Relaxed structures from a DFT study of anatase TiO2 with 1 Si for Ti in 8 formula units; (001) film at 0% biaxial strain

They can include metastable forms, forms that only their symmetry keeps from distorting, and reference structures, such as a clean host or a free molecule. Many lattices were held, and may come from another functional. Learned potentials proposed many of the starting structures, and made any amorphous part.

A crystal, started in the anatase structure (Ti7SiO16), relaxed in PBEsol while clamped as a (001) film:
{"group": "P-42m", "cell": {"a": 5.273, "c": 9.486}, "sites": [["O", "2g", 0, 0, 0.1879], ["O", "2h", 0.5, 0.5, 0.2026], ["O", "4m", 0, 0.5, 0.2898], ["O", "4n", 0.2405, 0.2405, 0.0327], ["O", "4n", 0.248, 0.248, 0.454], ["Si", "1a", 0, 0, 0], ["Ti", "1d", 0.5, 0.5, 0], ["Ti", "2f", 0, 0.5, 0.5], ["Ti", "4n", 0.2483, 0.2483, 0.243]]}

A crystal, started in the anatase structure (Ti7SiO16), relaxed in r2SCAN+rVV10 while clamped as a (001) film:
{"group": "P-42m", "cell": {"a": 5.277, "c": 9.452}, "sites": [["O", "2g", 0, 0, 0.1878], ["O", "2h", 0.5, 0.5, 0.2031], ["O", "4m", 0, 0.5, 0.289], ["O", "4n", 0.2399, 0.2399, 0.0318], ["O", "4n", 0.248, 0.248, 0.4545], ["Si", "1a", 0, 0, 0], ["Ti", "1d", 0.5, 0.5, 0], ["Ti", "2f", 0, 0.5, 0.5], ["Ti", "4n", 0.248, 0.248, 0.2427]]}

A crystal, started in the anatase structure (Ti7SiO16), relaxed in LDA while clamped as a (001) film:
{"group": "P-42m", "cell": {"a": 5.233, "c": 9.405}, "sites": [["O", "2g", 0, 0, 0.1885], ["O", "2h", 0.5, 0.5, 0.2031], ["O", "4m", 0, 0.5, 0.2896], ["O", "4n", 0.2405, 0.2405, 0.0323], ["O", "4n", 0.2479, 0.2479, 0.4543], ["Si", "1a", 0, 0, 0], ["Ti", "1d", 0.5, 0.5, 0], ["Ti", "2f", 0, 0.5, 0.5], ["Ti", "4n", 0.2483, 0.2483, 0.2432]]}
